Relaxed structures: In0.5625Al0.4375As0.9375P0.0625/In0.5625Al0.0625Ga0.375As on In0.625Ga0.375As(001)

Each layer is strained to the substrate's lattice, and an alloy is one quasirandom cell.

Bulk In0.5625Al0.0625Ga0.375As, strained in its (001) plane (1 Al, 16 As, 6 Ga and 9 In atoms), relaxed in r2SCAN+rVV10:
32
Lattice="8.3764 0 0 0 8.3764 0 0 0 11.7331" pbc="T T T"
In 4.225 0.039 0.684
In 8.335 0.045 0.689
Al 4.226 4.153 0.67
In 8.341 4.154 0.682
As 2.197 4.187 2.051
As 6.182 4.079 2.172
As 2.092 8.372 2.202
As 6.279 0.11 2.322
In 2.109 2.149 3.687
Ga 6.264 2.153 3.698
In 2.11 6.222 3.692
In 6.265 6.229 3.698
As 8.271 2.203 5.133
As 4.292 2.192 5.161
As 0 6.177 5.247
As 4.186 6.182 5.275
Ga 8.342 4.154 6.641
In 4.224 0.034 6.652
In 8.336 0.036 6.65
Ga 4.222 4.151 6.651
As 2.094 4.082 7.962
As 2.102 0.102 8.149
As 6.283 4.184 8.07
As 6.269 8.371 8.258
Ga 2.111 2.145 9.489
Ga 6.268 2.138 9.505
In 2.117 6.23 9.509
Ga 6.268 6.231 9.52
As 0.004 2.111 10.804
As 4.189 2.202 10.887
As 8.273 6.277 10.918
As 4.301 6.179 11.002

A superlattice of the two layers (12 Al, 47 As, 7 Ga, 29 In and 1 P atoms), relaxed in r2SCAN:
96
Lattice="8.3764 0 0 0 8.3764 0 0 0 35.1193" pbc="T T T"
In 0.013 0.004 0.662
Al 4.185 4.187 0.745
Al 4.189 8.373 0.717
In 0.018 4.178 0.77
As 6.201 0.002 2.095
As 2.189 8.302 2.148
As 6.173 4.183 2.161
As 2.218 4.259 2.233
Al 2.147 6.317 3.615
In 2.149 2.056 3.688
In 6.23 2.067 3.68
In 6.237 6.305 3.67
As 0.12 6.295 5.013
As 8.373 2.082 5.159
As 4.069 6.402 5.153
As 4.196 1.976 5.305
In 0.046 4.232 6.629
In 4.153 4.231 6.626
In 0 8.33 6.668
Al 4.201 8.33 6.682
P 6.174 8.257 8.028
As 6.277 4.299 8.122
As 2.208 8.372 8.14
As 2.109 4.189 8.242
In 6.221 2.028 9.471
Al 2.139 2.067 9.509
Al 2.136 6.308 9.503
Al 6.228 6.35 9.455
As 8.363 6.334 10.707
As 0.096 2.056 10.833
As 4.19 6.297 10.901
As 4.074 2.084 11.026
In 0.032 4.238 12.267
Al 4.16 4.23 12.3
Al 4.152 8.338 12.326
In 0.047 8.335 12.377
As 6.189 4.196 13.657
As 6.163 8.371 13.709
As 2.194 4.319 13.782
As 2.229 8.25 13.853
In 2.157 2.116 15.229
In 6.215 2.112 15.225
In 6.223 6.266 15.245
Al 2.157 6.262 15.304
As 0.079 6.296 16.633
As 8.372 2.08 16.676
As 4.114 6.187 16.815
As 4.189 2.183 16.861
In 8.368 4.193 18.189
In 8.369 8.374 18.24
Al 4.19 4.186 18.251
In 4.192 8.366 18.305
As 2.176 4.191 19.631
As 6.199 4.126 19.682
As 2.073 8.369 19.811
As 6.299 0.081 19.856
Ga 6.274 2.165 21.192
In 2.099 2.157 21.255
In 2.1 6.214 21.271
In 6.274 6.228 21.26
As 4.308 2.198 22.678
As 8.255 2.208 22.666
As 4.191 6.185 22.822
As 8.372 6.18 22.809
In 4.228 0.046 24.181
In 8.331 0.046 24.184
Ga 4.227 4.149 24.178
Ga 8.336 4.151 24.173
As 2.091 4.079 25.477
As 6.285 4.183 25.589
As 2.1 0.106 25.672
As 6.271 8.373 25.786
Ga 6.275 2.145 27.016
Ga 2.104 2.151 27.003
In 2.107 6.225 27.025
Ga 6.273 6.224 27.031
As 0 2.126 28.323
As 4.191 2.215 28.37
As 8.266 6.263 28.444
As 4.303 6.166 28.494
In 4.23 0.045 29.858
In 8.323 0.05 29.917
Al 4.229 4.145 29.896
In 8.329 4.148 29.965
As 2.22 4.18 31.286
As 2.113 0 31.363
As 6.148 4.058 31.439
As 6.247 0.125 31.517
In 2.157 2.114 32.881
In 2.164 6.254 32.868
In 6.215 6.257 32.886
Ga 6.213 2.116 32.964
As 8.305 2.132 34.268
As 0.009 6.242 34.312
As 4.249 2.098 34.493
As 4.184 6.273 34.535
